Relaxed structures: C2/m CoGe(001) on Pbca PdS2(001)

3 cells of CoGe(001) on 2 of PdS2(001), with [130] along [110]; the film is strained by −1.4% and −3.8% in the plane and +1.8% along its normal. The learned potential PET-MAD placed the film on the substrate, for up to three pairs of terminations. DFT then relaxed up to 6 Å on each side of the interface, with the rest of the substrate held and the rest of the film rigid, and the same atoms of each slab alone.

The interface (36 Co, 36 Ge, 24 Pd and 48 S atoms), relaxed in r2SCAN+rVV10:
144
Lattice="5.4799 5.5589 0 -5.4799 5.5589 0 0 0 50.4" pbc="T T F"
S -0.57 4.926 7.591
S -2.167 7.708 7.591
S 3.313 7.708 7.591
S -0.57 10.484 7.591
Pd -0.007 2.764 8.241
Pd -2.731 5.544 8.237
Pd 2.749 5.544 8.237
Pd -0.007 8.323 8.241
S 0.579 0.596 8.824
S -3.316 3.379 8.823
S 2.164 3.379 8.823
S 0.579 6.155 8.824
S -0.576 3.392 11.334
S -2.163 6.173 11.333
S 3.317 6.173 11.333
S -0.576 8.951 11.334
Pd 0 0 11.941
Pd -2.74 2.779 11.941
Pd 2.74 2.779 11.941
Pd 0 5.559 11.941
S 0.574 2.168 12.557
S -3.314 4.947 12.557
S 2.166 4.947 12.557
S 0.574 7.727 12.557
S -0.574 4.947 15.095
S -2.166 7.726 15.095
S 3.314 7.727 15.095
S -0.574 10.506 15.095
Pd 0 2.779 15.712
Pd -2.74 5.559 15.712
Pd 2.74 5.559 15.712
Pd 0 8.338 15.712
S 0.574 0.612 16.329
S -3.314 3.391 16.329
S 2.166 3.391 16.329
S 0.574 6.171 16.329
S -0.574 3.391 18.866
S -2.166 6.171 18.866
S 3.314 6.171 18.866
S -0.574 8.95 18.866
Pd 0 0 19.483
Pd -2.74 2.779 19.483
Pd 2.74 2.779 19.483
Pd 0 5.559 19.483
S 0.574 2.168 20.1
S -3.314 4.947 20.1
S 2.166 4.947 20.1
S 0.574 7.727 20.1
S -0.574 4.947 22.638
S -2.166 7.726 22.638
S 3.314 7.727 22.638
S -0.574 10.506 22.638
Pd -2.737 5.559 23.239
Pd -0.003 2.777 23.259
Pd 2.74 5.556 23.263
Pd -0.006 8.339 23.283
S 0.588 0.606 23.884
S -3.303 3.4 23.869
S 2.155 3.388 23.869
S 0.568 6.162 23.882
S 3.328 6.387 26.011
S -0.541 8.983 26.053
S -0.601 3.496 26.502
Pd 0.045 0.057 26.633
S -2.099 6.242 26.791
Pd -2.615 8.452 26.89
Pd -2.762 2.841 27.055
Pd 0.072 5.638 27.056
S 2.318 5.085 27.308
S 0.678 2.128 27.468
S 0.561 7.814 27.468
S -3.809 4.785 28.217
Co -2.209 5.983 29.027
Co 0.309 0.783 29.14
Co 1.829 6.071 29.089
Ge 1.877 3.988 30.117
Ge 3.726 6.775 30.139
Ge -1.865 3.966 30.183
Ge -0.077 6.734 30.202
Ge 0.127 9.582 30.151
Ge -3.579 6.976 30.676
Co -0.032 2.71 30.919
Co 1.857 8.074 30.861
Co -1.695 8.287 30.857
Co -0.004 0.336 31.591
Co 1.89 5.843 31.57
Co -1.767 5.864 31.592
Co 1.873 3.399 32.513
Co -1.84 3.51 32.544
Co 0.101 9.069 32.539
Ge 0.06 4.875 32.587
Ge 3.686 4.863 32.6
Ge -3.617 4.991 32.684
Ge -0.019 2.087 33.231
Ge -1.71 7.645 33.202
Ge 1.867 7.623 33.199
Co 1.868 5.426 34.035
Co -1.749 5.454 34.058
Co 0.012 11.005 34.061
Ge -1.783 3.227 34.939
Ge 1.871 3.227 34.939
Ge 0.044 8.786 34.939
Ge -3.61 5.956 35.435
Ge 0.043 5.956 35.435
Ge 3.697 5.956 35.435
Co 0.043 1.841 35.665
Co -1.784 7.4 35.665
Co 1.869 7.4 35.665
Co -1.783 5.032 36.51
Co 1.87 5.032 36.51
Co 0.043 10.59 36.51
Co -1.786 2.665 37.35
Co 1.867 2.665 37.35
Co 0.041 8.223 37.35
Ge -3.61 4.106 37.58
Ge 0.043 4.106 37.58
Ge 3.696 4.106 37.58
Ge 0.04 1.254 38.051
Ge -1.786 6.813 38.051
Ge 1.867 6.813 38.051
Co -1.784 4.6 38.966
Co 1.869 4.6 38.966
Co 0.042 10.159 38.966
Ge -1.786 2.408 39.769
Ge 1.868 2.408 39.769
Ge 0.041 7.967 39.769
Ge -3.611 5.151 40.371
Ge 0.042 5.151 40.371
Ge 3.695 5.151 40.371
Co 0.043 1.016 40.466
Co -1.784 6.575 40.466
Co 1.869 6.575 40.466
Co -1.786 4.192 41.481
Co 1.867 4.192 41.481
Co 0.041 9.751 41.481
Co -3.614 7.243 42.083
Co 0.039 7.243 42.083
Co 3.693 7.243 42.083
Ge 0.041 3.044 42.258
Ge -1.786 8.603 42.258
Ge 1.868 8.603 42.258
Ge 0.038 0.455 42.883
Ge -1.789 6.014 42.883
Ge 1.864 6.014 42.883

The strained slab of C2/m CoGe(001) alone (36 Co and 36 Ge atoms), relaxed in r2SCAN+rVV10:
72
Lattice="5.4799 5.5589 0 -5.4799 5.5589 0 0 0 26.88" pbc="T T F"
Co 0.062 0.395 6.61
Co -1.766 5.952 6.607
Co 1.896 5.953 6.608
Ge -1.766 3.865 7.406
Ge 1.896 3.866 7.407
Ge 0.062 9.426 7.409
Ge -3.591 6.808 7.636
Ge 0.065 6.805 7.628
Ge 3.718 6.81 7.641
Co 0.065 2.605 8.293
Co -1.76 8.156 8.29
Co 1.887 8.16 8.291
Co 0.065 0.261 8.966
Co -1.762 5.815 8.963
Co 1.889 5.817 8.964
Co -1.764 3.415 9.862
Co 1.893 3.417 9.863
Co 0.063 8.979 9.863
Ge -3.589 4.858 9.99
Ge 0.064 4.855 9.989
Ge 3.717 4.859 9.991
Ge 0.065 2.018 10.598
Ge -1.761 7.575 10.596
Ge 1.889 7.576 10.597
Co -1.762 5.374 11.427
Co 1.89 5.374 11.427
Co 0.065 10.934 11.428
Ge -1.762 3.163 12.308
Ge 1.892 3.163 12.308
Ge 0.065 8.722 12.308
Ge -3.589 5.893 12.804
Ge 0.064 5.893 12.804
Ge 3.717 5.893 12.804
Co 0.064 1.778 13.034
Co -1.763 7.337 13.034
Co 1.89 7.337 13.034
Co -1.762 4.968 13.879
Co 1.891 4.968 13.879
Co 0.064 10.527 13.879
Co -1.765 2.601 14.719
Co 1.888 2.601 14.719
Co 0.062 8.16 14.719
Ge -3.589 4.042 14.949
Ge 0.064 4.042 14.949
Ge 3.717 4.042 14.949
Ge 0.061 1.19 15.42
Ge -1.765 6.749 15.42
Ge 1.888 6.749 15.42
Co -1.764 4.537 16.335
Co 1.89 4.537 16.335
Co 0.063 10.095 16.335
Ge -1.765 2.344 17.138
Ge 1.889 2.344 17.138
Ge 0.062 7.903 17.138
Ge -3.591 5.087 17.741
Ge 0.063 5.087 17.741
Ge 3.716 5.087 17.741
Co 0.064 0.953 17.835
Co -1.763 6.511 17.835
Co 1.89 6.511 17.835
Co -1.765 4.128 18.85
Co 1.888 4.128 18.85
Co 0.062 9.687 18.85
Co -3.593 7.18 19.452
Co 0.06 7.18 19.452
Co 3.714 7.18 19.452
Ge 0.062 2.98 19.627
Ge -1.765 8.539 19.627
Ge 1.889 8.539 19.627
Ge 0.059 0.392 20.252
Ge -1.768 5.95 20.252
Ge 1.885 5.95 20.252

The interface (36 Co, 36 Ge, 24 Pd and 48 S atoms), relaxed in r2SCAN+rVV10:
144
Lattice="5.4799 5.5589 0 -5.4799 5.5589 0 0 0 50.4" pbc="T T F"
S -0.57 4.926 7.331
S -2.167 7.708 7.331
S 3.313 7.708 7.331
S -0.57 10.484 7.331
Pd -0.007 2.764 7.98
Pd -2.731 5.544 7.977
Pd 2.749 5.544 7.977
Pd -0.007 8.323 7.98
S 0.579 0.596 8.563
S -3.316 3.379 8.562
S 2.164 3.379 8.562
S 0.579 6.155 8.563
S -0.576 3.392 11.073
S -2.163 6.173 11.073
S 3.317 6.173 11.073
S -0.576 8.951 11.073
Pd 0 0 11.68
Pd -2.74 2.779 11.68
Pd 2.74 2.779 11.68
Pd 0 5.559 11.68
S 0.574 2.168 12.297
S -3.314 4.947 12.297
S 2.166 4.947 12.297
S 0.574 7.727 12.297
S -0.574 4.947 14.835
S -2.166 7.726 14.835
S 3.314 7.727 14.835
S -0.574 10.506 14.835
Pd 0 2.779 15.451
Pd -2.74 5.559 15.451
Pd 2.74 5.559 15.451
Pd 0 8.338 15.451
S 0.574 0.612 16.068
S -3.314 3.391 16.068
S 2.166 3.391 16.068
S 0.574 6.171 16.068
S -0.574 3.391 18.606
S -2.166 6.171 18.606
S 3.314 6.171 18.606
S -0.574 8.95 18.606
Pd 0 0 19.223
Pd -2.74 2.779 19.223
Pd 2.74 2.779 19.223
Pd 0 5.559 19.223
S 0.574 2.168 19.84
S -3.314 4.947 19.84
S 2.166 4.947 19.84
S 0.574 7.727 19.84
S -0.574 4.947 22.377
S -2.166 7.726 22.377
S 3.314 7.727 22.377
S -0.574 10.506 22.377
Pd 0 2.781 22.987
Pd -2.737 5.559 23
Pd 2.742 5.559 23.001
Pd -0.004 8.339 23.019
S 0.575 0.616 23.613
S -3.305 3.389 23.629
S 2.16 3.393 23.614
S 0.57 6.163 23.631
S -0.558 8.916 25.947
S 3.285 6.225 26.002
S -2.142 6.139 26.074
S -0.577 3.383 26.22
Pd 5.458 5.556 26.561
Pd -2.736 8.315 26.569
Pd 2.721 8.316 26.807
Pd -0.034 5.532 26.916
S -3.409 4.922 27.228
S 2.249 4.95 27.264
S 0.701 2.106 27.389
S 0.441 7.766 27.479
Co 1.296 2.737 29.349
Co -0.232 8.403 29.389
Co -2.187 2.849 29.523
Ge -0.37 4.385 29.538
Ge 3.242 4.184 29.573
Ge -3.985 4.382 29.709
Ge -2.199 7.025 30.091
Ge -0.485 1.394 30.156
Ge 1.552 6.963 30.17
Co 1.455 4.785 30.907
Co -2.151 4.886 30.938
Co -0.42 10.361 30.902
Ge 1.426 2.569 31.829
Ge -0.363 8.13 31.837
Ge -2.183 2.61 31.884
Ge -4.024 5.348 32.346
Ge 3.272 5.309 32.36
Ge -0.358 5.351 32.361
Co -0.382 1.167 32.589
Co 1.47 6.737 32.588
Co -2.202 6.782 32.594
Co 1.446 4.345 33.402
Co -2.193 4.376 33.402
Co -0.36 9.908 33.391
Co 1.446 1.968 34.26
Co -0.359 7.527 34.255
Co 3.282 7.54 34.27
Ge 3.285 3.379 34.44
Ge -0.374 3.394 34.466
Ge 1.46 8.955 34.459
Ge -0.371 0.573 34.984
Ge -2.198 6.132 34.984
Ge 1.456 6.132 34.984
Co -2.196 3.938 35.856
Co 1.457 3.938 35.856
Co -0.37 9.497 35.856
Ge 1.458 1.745 36.728
Ge -0.368 7.304 36.728
Ge 3.285 7.304 36.728
Ge -4.022 4.474 37.225
Ge -0.369 4.474 37.225
Ge 3.284 4.474 37.225
Co -2.196 5.918 37.455
Co 1.457 5.918 37.455
Co 5.11 5.918 37.455
Co -2.197 3.516 38.298
Co 1.457 3.515 38.298
Co -0.37 9.074 38.298
Co -4.023 6.68 39.117
Co -0.37 6.68 39.117
Co 3.283 6.68 39.117
Ge -0.37 2.567 39.388
Ge -2.196 8.126 39.388
Ge 1.457 8.126 39.388
Ge -2.197 5.271 39.844
Ge 1.457 5.271 39.844
Ge 5.11 5.271 39.844
Co -2.197 3.069 40.762
Co 1.456 3.069 40.762
Co -0.371 8.628 40.762
Ge -4.023 6.348 41.516
Ge -0.37 6.348 41.516
Ge 3.284 6.348 41.516
Co -2.197 5.04 42.21
Co 1.456 5.04 42.21
Co -0.371 10.599 42.21
Ge -0.371 3.541 42.373
Ge 3.283 3.541 42.373
Ge 1.456 9.1 42.373
Co -2.197 2.406 43.071
Co 1.456 2.406 43.071
Co -0.371 7.965 43.071

The strained slab of C2/m CoGe(001) alone (36 Co and 36 Ge atoms), relaxed in r2SCAN+rVV10:
72
Lattice="5.4799 5.5589 0 -5.4799 5.5589 0 0 0 26.88" pbc="T T F"
Co -2.195 2.762 6.675
Co 1.459 2.762 6.675
Co -0.368 8.321 6.675
Ge -4.021 4.163 6.773
Ge -0.368 4.163 6.773
Ge 3.285 4.163 6.773
Ge -0.368 1.351 7.21
Ge -2.195 6.91 7.21
Ge 1.459 6.91 7.21
Co -2.195 4.779 8.035
Co 1.458 4.779 8.035
Co -0.368 10.338 8.035
Ge -2.195 2.511 8.996
Ge 1.458 2.511 8.996
Ge -0.368 8.07 8.996
Ge -4.021 5.284 9.464
Ge -0.368 5.284 9.464
Ge 3.285 5.284 9.464
Co -0.368 1.136 9.723
Co -2.195 6.695 9.723
Co 1.459 6.695 9.723
Co -2.195 4.298 10.519
Co 1.459 4.298 10.519
Co -0.368 9.857 10.519
Co 1.458 1.918 11.392
Co -0.368 7.477 11.392
Co 3.285 7.477 11.392
Ge -0.368 3.34 11.583
Ge 3.285 3.34 11.583
Ge 1.459 8.899 11.583
Ge -0.369 0.517 12.109
Ge -2.195 6.076 12.109
Ge 1.458 6.076 12.109
Co -2.194 3.882 12.981
Co 1.459 3.882 12.981
Co -0.367 9.441 12.981
Ge 1.46 1.688 13.854
Ge -0.366 7.247 13.854
Ge 3.287 7.247 13.854
Ge -4.02 4.418 14.35
Ge -0.367 4.418 14.35
Ge 3.286 4.418 14.35
Co -2.194 5.862 14.58
Co 1.459 5.862 14.58
Co 5.112 5.862 14.58
Co -2.195 3.459 15.424
Co 1.459 3.459 15.424
Co -0.368 9.018 15.424
Co -4.021 6.624 16.243
Co -0.368 6.624 16.243
Co 3.285 6.624 16.243
Ge -0.368 2.51 16.513
Ge -2.194 8.069 16.513
Ge 1.459 8.069 16.513
Ge -2.195 5.215 16.969
Ge 1.459 5.215 16.969
Ge 5.112 5.215 16.969
Co -2.195 3.012 17.887
Co 1.458 3.012 17.887
Co -0.368 8.571 17.887
Ge -4.021 6.291 18.642
Ge -0.368 6.291 18.642
Ge 3.286 6.291 18.642
Co -2.195 4.983 19.335
Co 1.458 4.983 19.335
Co -0.369 10.542 19.335
Ge -0.368 3.485 19.498
Ge 3.285 3.485 19.498
Ge 1.458 9.043 19.498
Co -2.195 2.35 20.196
Co 1.458 2.35 20.196
Co -0.369 7.909 20.196

The interface (36 Co, 36 Ge, 24 Pd and 48 S atoms), relaxed in r2SCAN+rVV10:
144
Lattice="5.4799 5.5589 0 -5.4799 5.5589 0 0 0 50.4" pbc="T T F"
S -0.57 4.926 7.355
S -2.167 7.708 7.355
S 3.313 7.708 7.355
S -0.57 10.484 7.355
Pd -0.007 2.764 8.005
Pd -2.731 5.544 8.001
Pd 2.749 5.544 8.001
Pd -0.007 8.323 8.005
S 0.579 0.596 8.588
S -3.316 3.379 8.587
S 2.164 3.379 8.587
S 0.579 6.155 8.588
S -0.576 3.392 11.098
S -2.163 6.173 11.097
S 3.317 6.173 11.097
S -0.576 8.951 11.098
Pd 0 0 11.705
Pd -2.74 2.779 11.705
Pd 2.74 2.779 11.705
Pd 0 5.559 11.705
S 0.574 2.168 12.321
S -3.314 4.947 12.321
S 2.166 4.947 12.321
S 0.574 7.727 12.321
S -0.574 4.947 14.859
S -2.166 7.726 14.859
S 3.314 7.727 14.859
S -0.574 10.506 14.859
Pd 0 2.779 15.476
Pd -2.74 5.559 15.476
Pd 2.74 5.559 15.476
Pd 0 8.338 15.476
S 0.574 0.612 16.093
S -3.314 3.391 16.093
S 2.166 3.391 16.093
S 0.574 6.171 16.093
S -0.574 3.391 18.63
S -2.166 6.171 18.63
S 3.314 6.171 18.63
S -0.574 8.95 18.63
Pd 0 0 19.247
Pd -2.74 2.779 19.247
Pd 2.74 2.779 19.247
Pd 0 5.559 19.247
S 0.574 2.168 19.864
S -3.314 4.947 19.864
S 2.166 4.947 19.864
S 0.574 7.727 19.864
S -0.574 4.947 22.402
S -2.166 7.726 22.402
S 3.314 7.727 22.402
S -0.574 10.506 22.402
Pd 0.001 2.779 23.028
Pd -2.736 5.554 23.046
Pd 2.743 5.559 23.012
Pd 0 8.34 23.008
S 2.174 3.395 23.644
S 0.582 6.178 23.627
S 0.566 0.606 23.655
S -3.32 3.38 23.653
S -0.604 3.453 25.882
S -2.164 6.28 25.875
S 3.3 6.202 26.171
S -0.501 8.988 26.314
Pd -0.014 5.625 26.595
Pd 2.793 2.848 26.742
Pd 0.03 0.052 26.83
Pd -2.737 2.851 26.757
S 0.553 2.306 27.148
S -3.2 5.088 27.196
S 2.098 5.011 27.336
S 0.558 7.618 27.668
Ge -2.086 8.199 29.341
Ge 2.752 8.279 29.368
Ge 0.241 10.814 29.518
Ge 0.251 2.869 29.596
Co 0.249 7.362 29.762
Ge 2.139 5.775 30
Ge -1.605 5.794 30.153
Co -3.707 6.831 30.296
Co 4.219 6.811 30.287
Co -3.432 4.391 30.703
Co 3.931 4.386 30.708
Co 0.282 4.747 30.894
Co 2.116 7.645 31.747
Co -1.598 7.647 31.775
Ge 0.257 9.07 31.884
Co 0.249 2.291 31.965
Ge -1.591 3.664 31.998
Ge 2.109 3.652 31.974
Ge -3.464 6.305 32.539
Ge 3.966 6.299 32.528
Ge 0.268 6.395 32.611
Co -3.441 4.12 33.321
Co 3.955 4.123 33.323
Co 0.269 4.181 33.396
Ge 0.253 1.942 34.309
Ge -1.594 7.484 34.254
Ge 2.115 7.485 34.252
Ge -1.567 4.651 34.748
Ge 2.086 4.651 34.748
Ge 0.26 10.21 34.748
Co -3.394 6.095 34.978
Co 0.259 6.095 34.978
Co 3.912 6.095 34.978
Co -3.393 3.727 35.823
Co 0.26 3.727 35.823
Co -1.567 9.286 35.823
Co 0.257 1.36 36.663
Co -1.569 6.919 36.663
Co 2.084 6.919 36.663
Ge -1.567 2.801 36.893
Ge 2.086 2.801 36.893
Ge 0.259 8.36 36.893
Ge -3.395 5.532 37.389
Ge 0.258 5.532 37.389
Ge 3.911 5.532 37.389
Co 0.26 3.315 38.264
Co -1.567 8.873 38.264
Co 2.086 8.873 38.264
Ge 0.258 1.105 39.099
Ge -1.568 6.664 39.099
Ge 2.085 6.664 39.099
Ge -1.567 3.813 39.69
Ge 2.086 3.813 39.69
Ge 0.259 9.372 39.69
Co -3.394 5.258 39.818
Co 0.26 5.258 39.818
Co 3.913 5.258 39.818
Co 0.258 2.837 40.713
Co -1.569 8.396 40.713
Co 2.085 8.396 40.713
Co 0.257 0.446 41.414
Co -1.569 6.005 41.414
Co 2.084 6.005 41.414
Ge -1.568 1.833 41.978
Ge -3.395 7.392 41.978
Ge 0.258 7.392 41.978
Ge -3.398 4.721 42.25
Ge 0.255 4.721 42.25
Ge 3.909 4.721 42.25
Co 0.258 2.628 43.065
Co -1.568 8.187 43.065
Co 2.085 8.187 43.065

The strained slab of C2/m CoGe(001) alone (36 Co and 36 Ge atoms), relaxed in r2SCAN+rVV10:
72
Lattice="5.4799 5.5589 0 -5.4799 5.5589 0 0 0 26.88" pbc="T T F"
Ge 0.26 2.615 6.602
Ge -1.568 8.173 6.602
Ge 2.087 8.173 6.601
Ge -5.22 5.634 7.19
Ge -1.567 5.635 7.191
Ge 2.086 5.635 7.192
Co -3.394 6.997 7.498
Co 0.259 6.999 7.498
Co 3.913 6.998 7.498
Co -3.394 4.479 7.994
Co 0.26 4.48 7.995
Co 3.913 4.48 7.995
Co 0.26 2.131 9.068
Ge -1.567 3.555 9.126
Ge 2.086 3.556 9.127
Co -1.567 7.69 9.068
Co 2.087 7.689 9.068
Ge 0.26 9.114 9.126
Ge -3.394 6.299 9.759
Ge 0.259 6.3 9.759
Ge 3.913 6.299 9.759
Co -3.394 4.108 10.539
Co 0.26 4.109 10.539
Co 3.913 4.109 10.539
Ge 0.26 1.895 11.477
Ge -1.567 7.453 11.477
Ge 2.086 7.453 11.477
Ge -1.567 4.611 11.94
Ge 2.087 4.611 11.94
Ge 0.26 10.17 11.94
Co -3.394 6.055 12.171
Co 0.259 6.055 12.171
Co 3.913 6.055 12.171
Co -3.393 3.687 13.015
Co 0.26 3.687 13.015
Co -1.567 9.246 13.015
Co 0.258 1.32 13.855
Co -1.569 6.879 13.855
Co 2.084 6.879 13.855
Ge -1.567 2.761 14.085
Ge 2.086 2.761 14.085
Ge 0.26 8.32 14.085
Ge -3.395 5.492 14.581
Ge 0.258 5.492 14.581
Ge 3.912 5.492 14.581
Co 0.26 3.275 15.456
Co -1.567 8.834 15.456
Co 2.087 8.834 15.456
Ge 0.259 1.065 16.291
Ge -1.568 6.624 16.291
Ge 2.085 6.624 16.291
Ge -1.567 3.773 16.882
Ge 2.086 3.773 16.882
Ge 0.26 9.332 16.882
Co -3.393 5.218 17.01
Co 0.26 5.218 17.01
Co 3.913 5.218 17.01
Co 0.258 2.797 17.905
Co -1.568 8.356 17.905
Co 2.085 8.356 17.905
Co 0.257 0.406 18.606
Co -1.569 5.965 18.606
Co 2.084 5.965 18.606
Ge -1.568 1.793 19.17
Ge -3.395 7.352 19.17
Ge 0.259 7.352 19.17
Ge -3.398 4.681 19.442
Ge 0.256 4.681 19.442
Ge 3.909 4.681 19.442
Co 0.259 2.588 20.257
Co -1.568 8.147 20.257
Co 2.085 8.147 20.257
